Relaxed structures from a DFT study of the reaction I* + H* → HI(g) (recombinative desorption) at two bonded surface atoms (Ge-I and Ge-H) on otherwise H-covered Si(110)

They can include metastable forms and reference structures, such as a clean host or a free molecule. Learned potentials proposed many of the starting structures, and made any amorphous part.

A slab (Ge2H23ISi58), relaxed in r2SCAN+rVV10 with the first 24 atoms held:
84
Lattice="11.5311 0 0 0 10.8716 0 0 0 25" pbc="T T F"
H 0 0.499 6
H 3.844 0.499 6
H 7.687 0.499 6
H 1.922 3.578 6
H 5.766 3.578 6
H 9.609 3.578 6
H 0 5.934 6
H 3.844 5.934 6
H 7.687 5.934 6
H 1.922 9.014 6
H 5.766 9.014 6
H 9.609 9.014 6
Si 0 1.359 7.217
Si 3.844 1.359 7.217
Si 7.687 1.359 7.217
Si 1.922 2.718 7.217
Si 5.766 2.718 7.217
Si 9.609 2.718 7.217
Si 0 6.795 7.217
Si 3.844 6.795 7.217
Si 7.687 6.795 7.217
Si 1.922 8.154 7.217
Si 5.766 8.154 7.217
Si 9.609 8.154 7.217
Si 0 0.001 9.129
Si 3.846 0.002 9.131
Si 7.684 0.002 9.131
Si 1.925 4.077 9.13
Si 5.765 4.076 9.138
Si 9.606 4.077 9.128
Si -0.001 5.427 9.124
Si 3.845 5.435 9.131
Si 7.686 5.434 9.13
Si 1.922 9.515 9.127
Si 5.765 9.513 9.132
Si 9.609 9.517 9.126
Si 0 1.372 11.04
Si 9.606 2.724 11.049
Si 7.69 6.793 11.047
Si 11.528 6.782 11.039
Si 1.914 8.141 11.034
Si 5.766 8.147 11.047
Si 9.614 8.147 11.035
Si 3.845 1.362 11.052
Si 7.685 1.365 11.051
Si 1.924 2.723 11.052
Si 5.765 2.726 11.073
Si 3.842 6.792 11.051
Si 1.902 9.505 12.94
Si 9.626 9.514 12.942
Si 3.834 10.833 12.936
Si 7.695 10.85 12.948
Si 0.001 0.016 12.953
Si 1.919 4.08 12.976
Si 5.768 4.119 12.99
Si 9.606 4.077 12.974
Si 11.528 5.439 12.97
Si 3.832 5.453 12.989
Si 7.7 5.457 12.984
Si 5.768 9.496 12.97
Ge 3.779 1.303 14.901
Si 7.75 1.302 14.88
Si 11.524 1.366 14.878
Ge 5.79 2.63 14.874
Si 1.887 2.729 14.896
Si 9.612 2.709 14.886
Si 3.823 6.833 14.893
Si 7.71 6.835 14.889
Si 11.529 6.816 14.874
Si 5.766 8.147 14.897
Si 1.907 8.172 14.864
Si 9.623 8.177 14.863
H 7.731 0.437 16.095
H 11.526 0.485 16.085
H 1.897 3.594 16.113
H 9.596 3.57 16.106
H 11.526 5.948 16.09
H 3.767 5.972 16.107
H 7.773 5.975 16.102
H 5.768 9.042 16.094
H 1.892 9.06 16.066
H 9.636 9.062 16.067
H 3.803 0.414 16.153
I 5.805 3.789 17.169
